Relaxed structures from a DFT study of Sc in place of Al paired with Sc in place of Al at the 180° domain wall on (10-10) in wurtzite AlN

They can include metastable forms and reference structures, such as a clean host or a free molecule. Learned potentials proposed many of the starting structures, and made any amorphous part.

The defect with the wall at one place (Al106N108Sc2), relaxed in r2SCAN+rVV10:
216
Lattice="9.9454 0 0 0 9.3111 0 -0.0006 1.5534 24.2525" pbc="T T T"
N 2.711 2.241 0.945
N 2.711 8.449 0.946
Al 4.63 2.241 0.951
N 7.684 2.242 0.951
Al 9.603 2.241 0.957
N 2.71 5.345 0.951
Al 4.63 5.345 0.957
N 7.684 5.345 0.962
Al 9.603 5.345 0.969
Al 4.63 8.449 0.952
N 7.684 8.449 0.952
Al 9.603 8.45 0.958
N 0.242 0.69 1.819
Al 2.128 0.69 1.805
N 5.214 0.69 1.815
Al 7.1 0.69 1.807
N 0.243 3.791 1.823
Al 2.129 3.792 1.807
N 5.213 3.792 1.817
Al 7.099 3.792 1.811
N 0.243 6.9 1.823
Al 2.129 6.898 1.807
N 5.213 6.898 1.818
Al 7.099 6.899 1.811
N 2.721 0.691 3.602
Al 4.616 0.691 3.608
N 7.694 0.691 3.602
Al 9.589 0.691 3.611
N 2.721 3.793 3.603
Al 4.615 3.792 3.61
N 7.694 3.792 3.605
Al 9.589 3.792 3.613
N 2.721 6.898 3.604
Al 4.616 6.898 3.61
N 7.693 6.898 3.606
Al 9.589 6.899 3.613
N 0.235 2.241 4.496
Al 2.13 2.241 4.488
N 5.207 2.241 4.494
Al 7.102 2.241 4.488
N 0.235 5.345 4.494
Al 2.13 5.345 4.486
N 5.207 5.345 4.492
Al 7.102 5.344 4.486
N 0.235 8.451 4.494
Al 2.13 8.45 4.487
N 5.207 8.45 4.492
Al 7.102 8.451 4.486
N 2.729 2.242 6.281
Al 4.615 2.242 6.291
N 7.701 2.241 6.279
Al 9.588 2.241 6.292
N 2.728 5.344 6.278
Al 4.614 5.344 6.288
N 7.702 5.343 6.276
Al 9.588 5.345 6.289
N 2.728 8.451 6.278
Al 4.614 8.451 6.288
N 7.701 8.452 6.276
Al 9.588 8.451 6.289
N 0.226 0.69 7.149
Al 2.145 0.69 7.145
N 5.197 0.69 7.149
Al 7.116 0.691 7.142
N 0.226 3.794 7.149
Al 2.145 3.793 7.144
N 5.197 3.794 7.148
Al 7.116 3.793 7.141
N 0.228 6.897 7.141
Al 2.147 6.897 7.139
N 5.194 6.897 7.141
Al 7.113 6.897 7.13
Al 0.325 0.69 9.024
N 2.244 0.69 9.022
Al 5.297 0.69 9.025
N 7.216 0.691 9.016
Al 0.325 3.794 9.024
N 2.244 3.794 9.021
Al 5.297 3.795 9.025
N 7.216 3.793 9.016
Al 0.328 6.898 9.013
N 2.245 6.898 9.014
Al 5.298 6.898 9.016
N 7.216 6.898 8.997
Al 2.826 2.242 9.882
N 4.715 2.242 9.891
Al 7.798 2.242 9.876
N 9.684 2.242 9.886
Al 2.827 5.348 9.877
N 4.712 5.349 9.885
Al 7.801 5.354 9.858
N 9.688 5.351 9.878
Al 2.827 8.447 9.878
N 4.712 8.446 9.885
Al 7.801 8.441 9.858
N 9.688 8.444 9.879
N 7.205 5.365 11.641
N 7.205 8.431 11.641
Al 0.335 2.242 11.678
N 2.229 2.242 11.678
Al 5.314 2.242 11.684
N 7.213 2.242 11.681
Al 0.342 5.359 11.668
N 2.235 5.353 11.676
Al 5.314 5.352 11.675
Al 0.342 8.437 11.668
N 2.235 8.442 11.676
Al 5.314 8.444 11.675
Al 7.798 3.827 12.532
N 9.699 3.812 12.546
Al 7.798 9.968 12.532
N 9.699 9.984 12.546
Al 2.82 3.797 12.561
N 4.71 3.798 12.556
Al 2.825 6.898 12.578
N 4.725 6.898 12.582
Al 7.789 6.898 12.566
N 9.691 6.898 12.576
Al 2.82 9.998 12.561
N 4.709 9.997 12.556
Al 0.361 3.813 14.329
Al 5.287 3.842 14.344
N 7.155 3.945 14.274
N 7.155 9.851 14.274
Al 0.361 9.983 14.329
Al 5.287 9.954 14.344
N 2.267 3.797 14.367
Al 0.337 6.898 14.37
N 2.229 6.898 14.371
Al 5.314 6.898 14.377
N 7.211 6.898 14.367
N 2.267 9.999 14.367
N 9.73 2.242 15.126
Sc 7.674 2.242 15.245
Al 2.88 2.242 15.259
N 4.822 2.242 15.268
N 9.705 5.342 15.277
Al 2.818 5.354 15.279
N 4.706 5.36 15.285
Al 7.8 5.375 15.267
Al 2.818 8.442 15.279
N 4.706 8.436 15.284
Al 7.8 8.421 15.267
N 9.705 8.454 15.277
Sc 0.312 2.243 17.088
N 2.386 2.243 17.071
Al 5.298 2.243 17.124
N 2.234 5.346 17.075
Al 0.334 5.373 17.084
Al 5.309 5.356 17.072
N 7.202 5.354 17.065
Al 0.334 8.424 17.084
N 2.234 8.45 17.075
Al 5.309 8.44 17.072
N 7.202 8.443 17.065
N 7.205 2.243 17.246
Al 2.856 3.813 17.985
N 4.743 3.817 17.995
Al 7.769 3.839 18.041
Al 2.823 6.898 17.977
N 4.718 6.898 17.98
Al 7.797 6.898 17.977
N 9.691 6.898 17.983
Al 2.856 9.983 17.985
N 4.743 9.979 17.995
Al 7.769 9.957 18.041
N 9.646 3.922 18.063
N 9.646 9.874 18.063
Al 0.333 3.823 19.813
N 2.234 3.798 19.772
Al 5.308 3.803 19.795
N 7.197 3.813 19.826
Al 0.33 6.898 19.782
N 2.23 6.898 19.768
Al 5.306 6.898 19.775
N 7.208 6.898 19.773
Al 0.333 9.973 19.813
N 2.234 9.998 19.772
Al 5.308 9.994 19.795
N 7.197 9.984 19.826
Al 2.822 2.243 20.662
N 4.716 2.243 20.67
Al 7.795 2.243 20.677
N 9.695 2.243 20.672
Al 2.823 5.352 20.667
N 4.715 5.354 20.677
Al 7.801 5.36 20.69
N 9.693 5.365 20.706
Al 2.823 8.445 20.667
N 4.715 8.443 20.677
Al 7.801 8.437 20.69
N 9.694 8.432 20.706
Al 0.337 2.243 22.474
N 2.224 2.243 22.455
Al 5.311 2.243 22.469
N 7.198 2.243 22.468
N 2.227 5.348 22.461
Al 0.341 5.354 22.49
Al 5.309 5.35 22.474
N 7.196 5.354 22.476
Al 0.341 8.444 22.49
N 2.227 8.449 22.461
Al 5.309 8.447 22.474
N 7.196 8.444 22.476
Al 2.81 3.794 23.322
N 4.728 3.795 23.328
Al 7.781 3.796 23.329
N 9.702 3.794 23.334
Al 2.811 6.899 23.328
N 4.726 6.899 23.335
Al 7.783 6.899 23.343
Al 2.81 10.003 23.322
N 4.728 10.003 23.328
Al 7.781 10.001 23.33
N 9.702 10.003 23.335
N 9.703 6.899 23.353

The defect with the wall at one place (Al106N108Sc2), relaxed in r2SCAN+rVV10:
216
Lattice="9.9454 0 0 0 9.3111 0 -0.0006 1.5534 24.2525" pbc="T T T"
N 2.726 2.241 0.923
Al 4.642 2.241 0.93
N 7.695 2.241 0.905
Al 9.615 2.241 0.915
N 2.725 5.345 0.931
Al 4.643 5.345 0.936
N 7.697 5.345 0.924
Al 9.617 5.343 0.929
N 2.725 8.448 0.93
Al 4.643 8.448 0.936
N 7.697 8.448 0.923
Al 9.617 8.45 0.929
N 0.257 0.696 1.782
Al 2.143 0.693 1.784
N 5.226 0.691 1.797
Al 7.112 0.696 1.768
N 0.257 3.786 1.782
Al 2.143 3.789 1.784
N 5.226 3.791 1.797
Al 7.112 3.786 1.768
N 0.255 6.897 1.79
Al 2.142 6.897 1.789
N 5.229 6.897 1.803
Al 7.116 6.897 1.784
N 2.738 0.697 3.581
Al 4.63 0.695 3.591
N 7.705 0.708 3.552
Al 9.597 0.702 3.568
N 2.738 3.785 3.581
Al 4.63 3.788 3.591
N 7.705 3.774 3.552
Al 9.597 3.78 3.568
N 2.737 6.897 3.588
Al 4.631 6.897 3.597
N 7.704 6.897 3.587
Al 9.603 6.897 3.581
N 0.256 5.327 4.432
Al 7.12 5.316 4.444
N 0.256 8.467 4.432
Al 7.12 8.477 4.445
N 0.245 2.241 4.485
Al 2.146 2.241 4.483
N 5.223 2.241 4.49
Al 7.123 2.241 4.476
Al 2.145 5.337 4.463
N 5.218 5.341 4.487
Al 2.145 8.457 4.463
N 5.218 8.453 4.487
N 7.752 5.217 6.195
Al 9.629 5.3 6.217
Al 9.629 8.494 6.217
N 7.752 8.577 6.195
N 2.734 2.241 6.278
Al 4.63 2.241 6.282
N 7.707 2.241 6.275
Al 9.601 2.241 6.281
N 2.709 5.322 6.263
Al 4.596 5.326 6.273
N 2.709 8.472 6.263
Al 4.596 8.468 6.273
N 0.247 6.897 7.012
Al 2.155 6.897 7.134
N 0.251 0.697 7.194
Al 2.143 0.7 7.186
N 5.218 0.69 7.184
Al 7.118 0.716 7.174
N 0.251 3.786 7.194
Al 2.144 3.783 7.186
N 5.218 3.793 7.184
Al 7.119 3.767 7.174
N 5.066 6.897 7.188
Sc 7.141 6.897 7.17
N 2.747 0.704 8.974
Al 4.635 0.698 8.98
N 7.693 0.686 8.982
Al 9.598 0.719 8.992
N 2.746 3.78 8.974
Al 4.635 3.786 8.98
N 7.693 3.797 8.982
Al 9.598 3.765 8.992
N 2.63 6.897 8.991
Al 4.573 6.897 9
Sc 9.724 6.897 9.014
N 7.667 6.898 9.132
N 0.242 2.242 9.892
Al 2.138 2.242 9.882
N 5.223 2.242 9.887
Al 7.116 2.242 9.889
Al 2.165 5.297 9.915
N 5.185 5.343 9.892
Al 7.091 5.326 9.93
Al 2.165 8.497 9.915
N 5.185 8.452 9.892
Al 7.091 8.468 9.93
N 0.298 5.194 9.985
N 0.298 8.6 9.985
N 2.728 2.242 11.677
Al 4.628 2.242 11.681
N 7.707 2.242 11.682
Al 9.609 2.242 11.693
N 2.743 5.341 11.703
Al 4.632 5.342 11.699
N 7.699 5.328 11.713
Al 9.6 5.312 11.727
N 2.743 8.454 11.703
Al 4.632 8.453 11.699
N 7.699 8.467 11.713
Al 9.6 8.483 11.727
N 0.247 3.775 12.618
Al 2.138 3.788 12.584
N 5.218 3.787 12.583
Al 7.11 3.781 12.591
N 0.24 6.897 12.578
Al 2.139 6.897 12.575
N 5.224 6.897 12.581
Al 7.117 6.897 12.581
N 0.247 10.02 12.618
Al 2.138 10.007 12.584
N 5.218 10.008 12.583
Al 7.11 10.014 12.591
N 2.741 3.791 14.374
Al 4.626 3.791 14.381
N 7.711 3.789 14.38
Al 9.598 3.786 14.401
N 2.738 6.897 14.368
Al 4.626 6.897 14.377
N 7.714 6.898 14.373
Al 9.6 6.897 14.383
N 2.741 10.005 14.374
Al 4.626 10.004 14.381
N 7.711 10.007 14.38
Al 9.598 10.009 14.401
Al 2.155 2.242 15.242
N 5.208 2.242 15.244
Al 7.125 2.242 15.246
N 0.236 5.346 15.243
Al 2.156 5.345 15.234
N 5.209 5.346 15.238
Al 7.128 5.346 15.235
N 0.236 8.449 15.243
N 5.209 8.449 15.237
Al 7.128 8.45 15.235
Al 2.156 8.45 15.234
N 0.237 2.242 15.262
Al 0.339 2.242 17.129
N 2.258 2.242 17.118
Al 5.306 2.242 17.12
N 7.225 2.242 17.117
Al 0.337 5.347 17.118
N 2.256 5.346 17.11
Al 5.308 5.346 17.114
N 7.227 5.346 17.11
Al 0.337 8.449 17.117
N 2.256 8.45 17.11
Al 5.308 8.449 17.114
N 7.227 8.45 17.109
Al 2.839 3.796 17.971
N 4.724 3.796 17.98
Al 7.81 3.795 17.97
N 9.697 3.796 17.983
Al 2.838 6.898 17.968
N 4.724 6.898 17.978
Al 7.81 6.898 17.967
N 9.697 6.898 17.979
Al 2.839 10 17.971
N 4.724 9.999 17.98
Al 7.81 10 17.969
N 9.697 9.999 17.982
Al 0.35 3.795 19.773
N 2.246 3.795 19.767
Al 5.323 3.795 19.772
N 7.218 3.795 19.765
Al 0.351 6.898 19.77
N 2.246 6.898 19.764
Al 5.323 6.898 19.77
N 7.218 6.899 19.762
Al 0.351 10 19.773
N 2.246 10 19.766
Al 5.323 10 19.772
N 7.218 10 19.764
Al 2.837 2.242 20.648
Al 7.81 2.241 20.645
Al 2.837 5.347 20.649
Al 7.81 5.348 20.645
Al 7.81 8.449 20.648
N 4.732 2.242 20.655
N 9.705 2.241 20.653
N 4.732 5.347 20.655
N 9.705 5.348 20.654
Al 2.837 8.449 20.65
N 4.732 8.449 20.657
N 9.705 8.449 20.656
Al 0.353 2.241 22.447
N 2.24 2.241 22.441
N 7.21 2.24 22.436
Al 0.353 5.348 22.448
N 2.24 5.348 22.441
N 7.21 5.349 22.436
N 2.239 8.45 22.443
N 7.21 8.45 22.439
Al 5.324 2.241 22.451
Al 5.324 5.347 22.451
Al 0.353 8.449 22.451
Al 5.325 8.45 22.453
Al 2.823 3.794 23.301
N 4.743 3.794 23.308
Al 7.796 3.794 23.289
N 9.714 3.794 23.296
Al 2.823 6.898 23.307
N 4.742 6.898 23.313
Al 7.796 6.899 23.301
N 9.714 6.898 23.307
Al 2.823 10.001 23.306
N 4.742 10.001 23.312
Al 7.796 10.001 23.301
N 9.714 10.002 23.306

The defect with the wall at one place (Al106N108Sc2), relaxed in r2SCAN+rVV10:
216
Lattice="9.9454 0 0 0 9.3111 0 -0.0006 1.5534 24.2525" pbc="T T T"
N 2.71 2.241 0.929
Al 4.629 2.241 0.934
N 7.683 2.24 0.929
Al 9.602 2.241 0.936
N 2.71 5.347 0.929
Al 4.629 5.347 0.934
N 7.683 5.348 0.929
Al 9.602 5.347 0.937
N 2.71 8.449 0.932
Al 4.629 8.449 0.937
N 7.683 8.449 0.932
Al 9.602 8.449 0.94
N 0.24 0.69 1.802
Al 2.127 0.691 1.789
N 5.213 0.691 1.798
Al 7.099 0.69 1.788
N 0.241 3.794 1.794
Al 2.127 3.794 1.784
N 5.213 3.794 1.793
Al 7.099 3.794 1.778
N 0.24 6.898 1.802
Al 2.127 6.897 1.79
N 5.213 6.897 1.799
Al 7.099 6.898 1.789
N 2.718 0.691 3.586
Al 4.614 0.692 3.59
N 7.691 0.691 3.585
Al 9.586 0.691 3.595
N 2.719 3.794 3.579
Al 4.612 3.794 3.583
N 7.694 3.794 3.568
Al 9.587 3.794 3.584
N 2.718 6.898 3.587
Al 4.614 6.897 3.591
N 7.691 6.897 3.585
Al 9.586 6.897 3.595
N 0.234 2.247 4.472
Al 2.127 2.246 4.467
N 5.205 2.247 4.471
Al 7.101 2.25 4.455
N 0.234 5.342 4.472
Al 2.127 5.343 4.467
N 5.205 5.341 4.471
Al 7.101 5.338 4.456
N 0.225 8.45 4.483
Al 2.12 8.45 4.468
N 5.209 8.45 4.47
Al 7.105 8.45 4.47
N 7.701 2.256 6.239
N 7.701 5.332 6.239
Al 9.588 2.247 6.268
N 2.727 2.255 6.259
Al 4.609 2.256 6.266
N 2.726 5.333 6.259
Al 4.609 5.333 6.266
Al 9.588 5.341 6.268
N 2.721 8.45 6.255
Al 4.601 8.45 6.256
N 7.694 8.45 6.278
Al 9.591 8.45 6.29
N 0.249 0.706 7.12
Al 2.167 0.696 7.121
N 5.163 0.692 7.113
Al 7.084 0.721 7.089
N 0.217 3.794 7.149
Al 2.138 3.794 7.138
N 5.203 3.794 7.149
Al 7.125 3.794 7.138
N 0.249 6.883 7.12
Al 2.167 6.893 7.121
N 5.163 6.896 7.113
Al 7.084 6.868 7.089
N 7.161 0.845 8.931
N 7.161 6.745 8.931
Al 0.357 0.713 8.986
N 2.288 0.694 9.006
Al 5.27 0.737 8.991
Al 0.323 3.795 9.028
N 2.236 3.795 9.02
Al 5.308 3.795 9.031
N 7.228 3.795 9.02
Al 0.357 6.876 8.986
N 2.288 6.895 9.006
Al 5.27 6.852 8.991
N 9.732 8.45 9.749
N 9.702 2.238 9.909
Al 2.824 2.252 9.894
N 4.703 2.258 9.911
Al 7.807 2.272 9.891
Al 2.824 5.338 9.894
N 4.702 5.331 9.911
Al 7.807 5.317 9.891
N 9.702 5.351 9.909
Al 2.884 8.45 9.873
N 4.811 8.45 9.891
Sc 7.688 8.45 9.852
N 2.238 2.243 11.697
Al 0.342 2.269 11.717
Al 5.315 2.253 11.7
N 7.205 2.251 11.693
Al 0.341 5.321 11.717
N 2.238 5.347 11.697
Al 5.315 5.337 11.7
N 7.205 5.339 11.693
Sc 0.316 8.45 11.716
N 2.387 8.45 11.692
Al 5.305 8.45 11.746
N 7.211 8.45 11.863
Al 2.824 3.795 12.599
N 4.721 3.795 12.604
Al 7.798 3.795 12.603
N 9.694 3.795 12.609
Al 2.858 6.881 12.607
N 4.746 6.877 12.617
Al 2.858 10.02 12.607
N 4.747 10.023 12.617
N 9.649 0.818 12.688
N 9.649 6.771 12.688
Al 7.771 6.855 12.663
Al 7.771 10.045 12.663
Al 0.334 3.795 14.406
N 2.232 3.795 14.392
Al 5.31 3.795 14.398
N 7.21 3.795 14.399
Al 0.337 6.87 14.437
N 2.237 6.895 14.395
Al 5.312 6.891 14.417
N 7.199 6.882 14.448
Al 0.337 10.03 14.437
N 2.237 10.006 14.395
Al 5.312 10.01 14.416
N 7.199 10.019 14.448
Al 2.822 2.248 15.296
N 4.717 2.25 15.3
Al 7.8 2.255 15.319
N 9.695 2.261 15.329
Al 2.822 5.342 15.296
N 4.717 5.34 15.3
Al 7.8 5.335 15.319
N 9.695 5.329 15.33
Al 2.821 8.45 15.291
N 4.718 8.45 15.294
Al 7.795 8.45 15.306
N 9.696 8.45 15.296
N 2.236 2.245 17.088
Al 5.308 2.246 17.091
N 7.204 2.25 17.102
Al 0.339 2.25 17.107
Al 0.339 5.34 17.107
N 2.236 5.345 17.088
Al 5.308 5.344 17.091
N 7.204 5.34 17.102
Al 0.336 8.45 17.091
N 2.233 8.45 17.082
Al 5.31 8.45 17.086
N 7.207 8.451 17.095
Al 2.825 3.795 17.983
N 4.719 3.795 17.985
Al 7.796 3.795 17.996
N 9.692 3.795 18.001
Al 2.824 6.899 17.977
N 4.72 6.899 17.978
Al 7.795 6.897 17.984
N 9.693 6.899 17.984
Al 2.824 10.002 17.977
N 4.72 10.002 17.977
Al 7.795 10.004 17.983
N 9.693 10.002 17.983
Al 0.336 3.795 19.784
N 2.234 3.795 19.772
Al 5.307 3.795 19.774
N 7.204 3.795 19.78
Al 0.335 6.9 19.774
N 2.233 6.899 19.767
Al 5.307 6.899 19.769
N 7.205 6.899 19.772
Al 0.335 10.002 19.773
N 2.233 10.002 19.767
Al 5.307 10.002 19.769
N 7.205 10.003 19.772
Al 2.826 2.242 20.655
N 4.719 2.242 20.66
Al 7.798 2.242 20.66
N 9.692 2.241 20.665
Al 2.826 5.348 20.655
N 4.719 5.348 20.66
Al 7.798 5.348 20.66
N 9.692 5.349 20.665
Al 2.825 8.451 20.654
N 4.719 8.451 20.659
Al 7.798 8.451 20.656
N 9.692 8.451 20.662
N 2.225 2.242 22.446
N 7.197 2.242 22.448
N 2.225 5.348 22.446
N 7.197 5.348 22.449
N 2.225 8.452 22.444
N 7.197 8.452 22.446
Al 0.339 2.242 22.459
Al 5.31 2.242 22.456
Al 0.339 5.348 22.459
Al 5.311 5.348 22.456
Al 0.338 8.451 22.457
Al 5.31 8.451 22.454
Al 2.809 3.795 23.307
N 4.727 3.795 23.312
Al 7.782 3.794 23.308
N 9.701 3.795 23.314
Al 2.809 6.9 23.307
N 4.727 6.9 23.312
Al 7.782 6.901 23.308
N 9.701 6.9 23.315
Al 2.809 10.002 23.309
N 4.727 10.002 23.314
Al 7.782 10.002 23.311
N 9.701 10.002 23.317

The defect with the wall at one place (Al106N108Sc2), relaxed in r2SCAN+rVV10:
216
Lattice="9.9454 0 0 0 9.3111 0 -0.0006 1.5534 24.2525" pbc="T T T"
N 2.716 2.24 0.932
Al 4.633 2.24 0.937
N 7.687 2.239 0.927
Al 9.607 2.24 0.932
N 2.716 5.347 0.932
Al 4.633 5.347 0.937
N 7.687 5.348 0.927
Al 9.607 5.347 0.932
N 2.715 8.449 0.934
Al 4.634 8.449 0.939
N 7.688 8.449 0.931
Al 9.607 8.449 0.936
N 0.247 0.69 1.796
Al 2.134 0.69 1.792
N 5.219 0.69 1.802
Al 7.106 0.689 1.788
N 0.249 3.794 1.787
Al 2.134 3.794 1.787
N 5.218 3.794 1.798
Al 7.104 3.794 1.776
N 0.247 6.897 1.797
Al 2.134 6.897 1.792
N 5.219 6.898 1.803
Al 7.106 6.898 1.789
N 2.728 0.69 3.588
Al 4.622 0.689 3.595
N 7.701 0.69 3.583
Al 9.595 0.692 3.587
N 2.729 3.794 3.582
Al 4.62 3.794 3.59
N 7.7 3.794 3.563
Al 9.594 3.794 3.573
N 2.728 6.898 3.588
Al 4.622 6.898 3.595
N 7.7 6.898 3.583
Al 9.595 6.896 3.587
N 0.246 2.249 4.461
Al 2.143 2.245 4.474
N 5.213 2.243 4.479
Al 7.11 2.25 4.455
N 0.246 5.338 4.461
Al 2.143 5.342 4.474
N 5.213 5.344 4.479
Al 7.11 5.338 4.455
N 0.242 8.449 4.469
Al 2.14 8.449 4.476
N 5.218 8.449 4.484
Al 7.116 8.449 4.475
N 7.702 2.261 6.232
Al 9.598 2.256 6.245
N 7.702 5.326 6.232
Al 9.598 5.332 6.245
Al 4.63 2.247 6.275
N 2.735 2.251 6.267
N 2.735 5.337 6.267
Al 4.63 5.341 6.275
N 2.737 8.449 6.268
Al 4.632 8.45 6.277
N 7.702 8.449 6.274
Al 9.606 8.449 6.261
N 0.263 0.71 7.11
Al 2.15 0.696 7.146
Al 7.108 0.722 7.122
N 0.263 6.878 7.11
Al 2.15 6.892 7.146
Al 7.108 6.866 7.122
N 5.212 0.692 7.175
N 0.237 3.794 7.169
Al 2.135 3.794 7.164
N 5.221 3.794 7.175
Al 7.118 3.794 7.157
N 5.212 6.896 7.175
N 7.755 0.848 8.86
Al 9.622 0.758 8.886
N 7.755 6.74 8.86
Al 9.622 6.83 8.886
N 2.724 0.692 8.952
Al 4.62 0.686 8.981
N 2.735 3.794 8.958
Al 4.617 3.794 8.967
N 7.707 3.794 8.96
Al 9.594 3.794 8.974
N 2.724 6.896 8.952
Al 4.62 6.902 8.982
N 0.16 8.449 9.677
N 0.251 2.25 9.847
Al 2.163 2.245 9.839
N 5.186 2.244 9.846
Al 7.107 2.274 9.831
N 0.251 5.338 9.847
Al 2.163 5.343 9.839
N 5.186 5.343 9.846
Al 7.107 5.314 9.831
Al 2.131 8.45 9.807
Sc 7.292 8.449 9.837
N 5.181 8.45 9.882
N 2.255 2.245 11.721
Al 5.278 2.246 11.727
Al 0.334 2.274 11.735
N 7.19 2.25 11.72
Al 0.334 5.314 11.735
N 2.255 5.344 11.721
Al 5.278 5.343 11.727
N 7.19 5.338 11.72
Sc 0.151 8.449 11.729
N 2.261 8.45 11.685
Al 5.31 8.45 11.759
N 7.28 8.45 11.889
Al 2.824 3.794 12.599
N 4.706 3.794 12.609
Al 7.793 3.794 12.593
N 9.68 3.794 12.606
Al 2.822 6.902 12.585
N 4.718 6.896 12.615
Al 2.822 9.997 12.585
N 4.718 10.004 12.615
N 9.632 0.847 12.706
N 9.631 6.74 12.706
Al 7.765 6.83 12.681
Al 7.765 10.069 12.681
Al 0.323 3.794 14.409
N 2.22 3.794 14.392
Al 5.306 3.794 14.403
N 7.205 3.794 14.398
Al 0.334 6.866 14.445
N 2.23 6.896 14.392
Al 5.291 6.893 14.421
Al 0.334 10.034 14.444
N 2.23 10.003 14.392
Al 5.291 10.007 14.421
N 7.178 6.879 14.457
N 7.178 10.021 14.457
Al 2.811 2.247 15.292
N 4.706 2.251 15.3
Al 7.789 2.256 15.323
N 9.685 2.262 15.335
Al 2.811 5.341 15.292
N 4.706 5.338 15.3
Al 7.789 5.332 15.323
N 9.685 5.327 15.335
Al 2.809 8.45 15.291
N 4.705 8.45 15.299
Al 7.78 8.45 15.306
N 9.684 8.45 15.293
N 2.229 2.244 17.088
Al 5.299 2.246 17.091
Al 0.333 2.251 17.11
N 7.196 2.25 17.106
Al 0.333 5.338 17.11
N 2.229 5.345 17.088
Al 5.3 5.343 17.092
N 7.196 5.339 17.106
Al 0.327 8.45 17.091
N 2.224 8.45 17.083
Al 5.302 8.45 17.089
N 7.199 8.45 17.098
Al 2.819 3.795 17.982
N 4.712 3.795 17.985
Al 7.79 3.795 17.998
N 9.686 3.794 18.004
Al 2.817 6.899 17.977
N 4.713 6.899 17.979
Al 7.789 6.897 17.985
N 9.686 6.899 17.984
Al 2.817 10.001 17.977
N 4.713 10.002 17.979
Al 7.789 10.004 17.985
N 9.686 10.002 17.984
Al 0.333 3.795 19.785
N 2.23 3.795 19.773
Al 5.303 3.795 19.775
N 7.2 3.795 19.783
Al 0.331 6.899 19.774
N 2.229 6.899 19.768
Al 5.304 6.898 19.77
N 7.201 6.898 19.774
Al 0.332 10.001 19.773
N 2.229 10.002 19.768
Al 5.304 10.002 19.77
N 7.201 10.002 19.773
Al 2.824 2.242 20.656
N 4.716 2.241 20.662
Al 7.795 2.241 20.66
N 9.69 2.24 20.665
Al 2.823 5.348 20.656
N 4.716 5.348 20.662
Al 7.795 5.348 20.66
N 9.69 5.349 20.665
Al 2.823 8.451 20.654
N 4.717 8.45 20.66
Al 7.795 8.451 20.656
N 9.689 8.451 20.662
N 2.226 2.242 22.447
N 7.197 2.241 22.449
N 2.226 5.347 22.448
N 7.197 5.348 22.449
N 2.226 8.451 22.446
N 7.197 8.451 22.446
Al 0.34 2.241 22.458
Al 5.311 2.242 22.456
Al 0.34 5.348 22.458
Al 5.311 5.347 22.457
Al 0.339 8.451 22.455
Al 5.311 8.451 22.455
Al 2.811 3.795 23.309
N 4.73 3.795 23.314
Al 7.783 3.794 23.307
N 9.702 3.794 23.311
Al 2.811 6.9 23.309
N 4.73 6.9 23.314
Al 7.783 6.901 23.307
N 9.702 6.9 23.312
Al 2.811 10.002 23.311
N 4.73 10.002 23.316
Al 7.783 10.002 23.31
N 9.702 10.002 23.314
